Relaxed structures: amorphous Co75Ta16Fe9

A learned potential made each cell by melting and quenching, and DFT then relaxed it at 0 K.

A cell of the glass, with its volume free (Co74Fe9Ta16), relaxed in r2SCAN:
99
Lattice="10.6107 0 0 0 10.6107 0 0 0 10.6107" pbc="T T T"
Fe 5.604 7.89 0.11
Co 1.197 0.081 0.17
Co 7.394 1.154 0.285
Co 2.872 6.679 0.325
Co 10.479 3.853 0.531
Fe 3.774 2.044 0.811
Co 7.404 9.372 0.807
Ta 2.499 4.282 1.015
Fe 0.641 6.123 0.998
Ta 9.495 7.914 1.021
Co 5.166 10.482 1.136
Co 7.344 6.527 1.157
Co 1.586 8.378 1.239
Co 9.309 0.059 1.267
Co 4.937 5.952 1.286
Co 6.227 2.55 1.637
Ta 0.69 1.867 1.828
Co 9.174 5.275 1.867
Co 4.053 8.206 1.918
Co 2.894 10.607 1.942
Co 8.767 2.674 2.156
Co 4.595 3.93 2.357
Co 0.404 9.768 2.457
Co 2.341 6.484 2.725
Fe 6.407 8.3 2.657
Co 0.591 4.424 2.801
Co 6.965 4.595 2.765
Ta 7.193 0.457 2.897
Co 4.678 1.445 3.017
Co 2.677 2.447 3.143
Co 8.765 9.083 3.181
Fe 10.589 7.06 3.539
Co 9.641 0.776 3.639
Co 8.034 6.638 3.559
Co 4.812 9.802 3.551
Co 2.917 4.591 3.842
Ta 4.884 6.317 3.842
Ta 2.479 8.755 3.816
Co 1.53 0.608 4.018
Co 9.106 4.561 4.09
Co 7.762 2.655 4.332
Fe 0.023 2.707 4.399
Co 5.386 3.278 4.408
Co 0.051 9.515 4.772
Co 6.855 9.572 4.924
Co 5.815 1.043 5.057
Co 3.538 0.573 5.152
Ta 0.902 5.022 5.324
Co 2.798 6.787 5.261
Co 6.686 7.348 5.313
Co 2.342 2.615 5.44
Fe 8.908 8.234 5.411
Co 6.857 4.906 5.524
Co 4.561 8.89 5.716
Ta 8.502 0.697 5.927
Co 8.985 5.993 5.898
Co 0.381 0.995 5.985
Ta 3.973 4.437 6.099
Co 2.008 9.685 6.189
Fe 0.704 7.527 6.274
Co 9.315 3.329 6.372
Co 6.752 2.738 6.553
Co 4.845 6.593 6.585
Co 4.454 2.047 6.92
Co 7.549 8.905 7.12
Co 6.284 0.276 7.219
Co 1.028 3.334 7.303
Fe 10.231 9.546 7.254
Co 2.244 1.291 7.425
Co 2.287 5.641 7.43
Co 3.006 8.008 7.476
Co 10.434 5.476 7.642
Co 6.986 6.602 7.557
Co 4.006 10.282 7.581
Co 8.113 4.676 7.896
Co 9.324 7.504 7.926
Co 5.765 4.293 8.015
Co 5.414 8.395 8.086
Co 10.381 1.248 8.188
Co 8.049 2.2 8.4
Co 1.617 9.922 8.53
Ta 3.253 3.441 8.785
Co 9.94 3.559 8.9
Ta 4.165 6.186 9.026
Ta 8.24 10.41 8.952
Ta 1.053 7.367 9.139
Ta 5.722 1.898 9.252
Co 3.385 0.85 9.53
Co 1.282 4.877 9.499
Co 7.725 7.901 9.535
Co 5.812 10.021 9.602
Co 6.614 5.769 9.734
Co 1.343 2.285 9.807
Co 10.238 9.381 9.778
Co 9.361 5.841 9.904
Ta 3.368 9.042 10.103
Co 9.637 1.698 10.383
Co 5.049 4.005 10.501
Ta 7.835 3.789 10.564

A cell of the glass, with its volume free (Co76Fe9Ta16), relaxed in r2SCAN:
101
Lattice="10.6812 0 0 0 10.6812 0 0 0 10.6812" pbc="T T T"
Co 8.219 3.567 0.186
Co 1.274 5.337 0.344
Co 8.005 10.279 0.26
Co 4.347 3.183 0.432
Co 1.7 9.544 0.363
Co 9.698 5.417 0.865
Co 10.509 2.962 0.976
Co 3.142 7.501 1.068
Co 0.537 7.417 1.342
Ta 8.66 7.909 1.266
Co 7.256 5.757 1.433
Co 4.012 9.72 1.54
Co 6.142 0.416 1.629
Co 6.37 3.25 1.618
Co 6.134 8.603 1.597
Ta 10.282 10.544 1.587
Co 2.264 3.041 1.777
Co 8.469 1.67 1.915
Co 5.022 5.857 1.875
Co 1.992 0.715 2.034
Co 2.761 5.494 2.227
Co 4.281 1.426 2.516
Fe 8.674 4.105 2.549
Fe 0.558 4.683 2.561
Co 1.854 8.921 2.577
Co 4.326 3.698 2.816
Co 7.853 9.861 2.792
Co 0.249 2.232 3.129
Co 9.605 6.431 3.144
Co 3.939 7.921 3.366
Co 10.388 8.72 3.442
Co 6.533 4.551 3.63
Co 5.522 9.893 3.551
Co 1.42 6.678 3.726
Ta 6.464 7.222 3.721
Ta 6.747 1.747 3.795
Co 3.232 10.315 3.803
Co 0.938 0.056 4.038
Co 9.273 0.415 4.052
Co 2.582 2.004 4.221
Co 4.2 5.727 4.206
Fe 9.084 2.825 4.427
Co 2.396 4.265 4.415
Co 8.519 8.345 4.732
Co 0.164 4.648 4.855
Co 4.599 0.944 5.031
Co 4.91 3.411 5.015
Ta 8.516 5.597 5.179
Ta 1.965 8.63 5.28
Fe 7.171 10.166 5.286
Co 10.493 7.206 5.419
Co 0.316 1.8 5.465
Co 7.265 3.361 5.751
Co 6.05 5.483 5.764
Fe 4.685 9.422 5.755
Co 4.311 7.155 6.021
Co 1.903 6.163 6.139
Co 2.275 0.433 6.223
Co 6.69 7.945 6.187
Ta 10.171 9.98 6.203
Co 8.553 1.237 6.258
Co 6.109 1.485 6.576
Co 3.795 4.902 6.575
Fe 3.793 2.369 6.73
Co 9.604 3.425 6.674
Ta 1.488 3.527 6.907
Co 10.333 5.598 7.215
Co 5.716 3.831 7.445
Co 7.935 4.957 7.478
Ta 8.811 7.752 7.502
Co 3.022 8.504 7.508
Co 0.681 7.771 7.663
Fe 4.131 0.017 7.85
Co 10.656 1.55 7.865
Co 6.073 6.315 7.943
Ta 6.957 10.38 8.028
Co 5.324 8.495 8.101
Ta 7.84 2.57 8.356
Co 3.794 6.496 8.446
Co 2.452 1.727 8.484
Ta 1.433 10.086 8.53
Co 1.722 5.425 8.58
Co 9.347 10.349 8.613
Co 3.732 3.893 8.709
Co 5.153 1.909 8.834
Ta 10.315 3.877 9.237
Co 10.417 6.598 9.587
Co 7.604 8.364 9.583
Ta 8.082 5.875 9.681
Co 1.905 7.494 9.747
Co 3.659 8.978 9.785
Fe 5.958 4.304 9.886
Co 2.006 3.313 10.127
Co 10.251 8.877 10.068
Co 9.242 1.449 10.183
Co 5.652 10.009 10.184
Co 0.906 1.19 10.332
Ta 5.511 7.187 10.382
Fe 6.722 1.658 10.517
Co 3.542 5.377 10.536
Ta 3.529 0.879 10.577

A cell of the glass, with its volume free (Co74Fe9Ta16), relaxed in r2SCAN:
99
Lattice="10.6165 0 0 0 10.6165 0 0 0 10.6165" pbc="T T T"
Co 5.99 2.596 0.185
Co 8.287 1.892 0.314
Co 7.436 4.581 0.425
Ta 8.549 9.932 0.613
Co 1.141 3.538 0.66
Co 1.587 10.083 0.667
Co 0.111 5.97 0.878
Co 2.554 5.65 1.036
Co 4.897 4.629 1.137
Co 4.534 7.359 1.222
Co 0.056 1.189 1.304
Co 5.946 9.495 1.389
Co 9.634 3.472 1.484
Co 7.184 7.595 1.505
Co 2.604 1.545 1.568
Co 3.564 9.561 1.648
Co 9.417 7.823 1.741
Co 6.672 0.92 1.782
Co 4.852 2.295 2.135
Ta 1.676 7.847 2.204
Co 7.177 3.293 2.357
Co 2.979 3.715 2.384
Co 8.884 5.457 2.448
Fe 6.403 5.703 2.551
Co 10.382 9.771 2.6
Co 8.801 1.293 2.704
Ta 0.894 5.019 3.122
Co 1.991 0.027 3.189
Co 4.919 0.074 3.21
Co 0.994 2.364 3.257
Ta 3.817 6.039 3.292
Co 5.7 8.104 3.467
Ta 7.827 9.601 3.613
Co 10.387 7.469 3.724
Fe 9.426 3.275 3.836
Co 3.416 8.577 3.8
Co 3.425 1.852 3.939
Co 8.006 6.982 3.928
Co 5.104 3.826 3.954
Fe 6.5 1.786 4.266
Co 7.583 4.446 4.432
Ta 10.155 0.566 4.739
Co 2.515 3.816 4.826
Co 5.96 6.087 4.938
Co 1.139 9.335 4.882
Co 9.841 5.525 5.061
Ta 1.832 6.94 5.232
Co 3.565 10.408 5.188
Co 5.902 10.332 5.358
Co 0.407 3.153 5.528
Co 8.369 2.23 5.726
Co 3.916 5.354 5.693
Co 7.075 8.246 5.676
Ta 9.564 8.073 5.937
Co 4.471 2.117 6.041
Ta 4.631 7.959 5.986
Ta 1.918 1.259 6.203
Co 8.373 10.342 6.213
Co 7.852 6.014 6.284
Ta 6.325 3.785 6.527
Co 1.097 5.165 6.753
Co 2.517 9.002 6.793
Co 6.663 1.246 7.048
Ta 9.407 4.082 7.189
Co 10.054 1.534 7.295
Fe 0.242 9.983 7.369
Ta 3.406 4.033 7.618
Fe 5.444 5.931 7.578
Co 3.001 6.656 7.629
Co 6.623 9.533 7.641
Ta 4.416 10.519 7.641
Co 0.904 7.663 7.799
Co 7.231 7.382 8.02
Co 1.089 3.137 8.149
Co 9.643 6.43 8.089
Co 2.984 1.712 8.366
Co 9.04 8.825 8.426
Fe 8.387 0.451 8.591
Co 5.177 2.227 8.565
Co 7.576 5.184 8.625
Co 4.746 7.905 8.594
Fe 7.614 2.796 8.842
Co 2.208 9.889 8.956
Co 5.572 4.308 9.299
Ta 1.358 5.456 9.287
Co 10.046 2.443 9.571
Co 10.41 0.1 9.677
Co 3.899 5.84 9.725
Co 6.364 0.482 9.788
Co 6.713 8.728 9.866
Fe 9.518 4.692 9.968
Co 1.59 1.536 10.056
Co 8.496 6.957 10.187
Co 2.644 7.837 10.227
Ta 0.161 8.211 10.162
Co 4.422 9.431 10.167
Co 6.128 6.447 10.303
Fe 3.367 3.39 10.359
Co 4.073 1.009 10.485

A cell of the glass, with its volume free (Co76Fe9Ta16), relaxed in r2SCAN:
101
Lattice="10.6761 0 0 0 10.6761 0 0 0 10.6761" pbc="T T T"
Co 3.943 0.148 0.081
Co 10.124 6.614 0.079
Co 1.211 4.856 0.175
Ta 7.99 8.943 0.212
Ta 0.127 9.032 0.258
Fe 3.4 5.619 0.532
Co 9.31 0.666 0.578
Co 5.435 6.7 0.679
Co 0.238 2.809 0.81
Ta 7.887 2.833 0.754
Co 5.632 8.97 0.936
Co 3.397 8.116 1.035
Co 6.675 0.392 1.09
Co 5.032 2.071 1.418
Co 2.065 9.912 1.352
Co 2.571 1.521 1.6
Co 1.303 7.015 1.637
Ta 9.93 5.069 1.954
Co 0.298 0.618 2.056
Co 3.419 3.707 2.053
Co 9.326 7.787 2.091
Co 5.681 4.5 2.231
Co 7.231 6.596 2.164
Co 4.169 10.319 2.317
Co 9.427 2.395 2.66
Co 3.749 6.272 2.726
Co 6.855 2.069 2.946
Co 1.649 4.927 2.863
Co 5.031 8.111 3.011
Co 0.312 9.166 2.965
Ta 8.563 10.644 2.953
Co 7.892 4.384 3.066
Co 2.502 8.268 3.249
Ta 1.088 2.491 3.508
Co 2.042 0.074 3.583
Co 7.38 8.425 3.56
Co 6.037 10.421 3.584
Co 0.318 6.893 3.749
Ta 4.212 1.809 3.803
Co 8.766 6.453 4.035
Co 6.134 6.197 4.219
Fe 4.148 4.691 4.34
Fe 6.307 3.614 4.553
Co 9.456 8.67 4.621
Co 3.755 9.641 4.6
Co 10.538 4.553 4.754
Co 10.446 0.432 4.911
Fe 8.897 2.714 4.886
Co 1.97 5.978 4.974
Co 3.841 7.214 5.109
Co 6.847 1.41 5.188
Co 2.427 3.493 5.214
Co 5.711 8.573 5.222
Co 8.136 4.969 5.536
Ta 1.299 8.812 5.478
Co 7.605 9.984 5.631
Fe 2.536 1.007 5.711
Co 4.987 0.24 5.901
Co 4.669 2.672 6.12
Co 10.376 6.703 6.232
Fe 0.478 2.487 6.263
Co 5.83 5.135 6.312
Ta 7.652 7.453 6.306
Co 7.117 3.176 6.747
Co 3.643 5 6.713
Co 1.258 4.761 6.816
Co 9.781 9.333 6.781
Co 3.17 9.308 7.031
Ta 8.894 1.128 7.097
Co 4.957 7.131 7.144
Co 2.392 6.921 7.32
Ta 9.522 4.161 7.442
Co 5.643 9.325 7.42
Co 2.679 2.819 7.549
Co 6.368 1.088 7.649
Ta 1.01 0.367 7.704
Co 7.424 5.476 7.979
Co 0.854 8.39 8.134
Co 7.791 9.582 8.102
Ta 3.89 0.722 8.261
Fe 5.034 3.401 8.3
Ta 9.223 7.423 8.635
Co 0.506 5.832 8.669
Fe 2.847 5.038 8.909
Co 7.483 3.178 8.996
Co 1.011 3.287 8.987
Co 5.172 5.673 8.981
Co 6.647 7.653 9.06
Co 9.808 10.209 9.104
Co 9.792 2.036 9.268
Ta 4.095 8.056 9.294
Co 2.235 9.685 9.529
Co 7.766 0.799 9.567
Co 5.888 10.098 9.557
Co 5.663 1.792 9.925
Co 9.605 4.385 9.984
Co 1.791 7.19 9.987
Co 1.183 0.971 10.315
Fe 3.123 2.758 10.288
Ta 7.555 5.653 10.523
Co 5.25 4.056 10.658
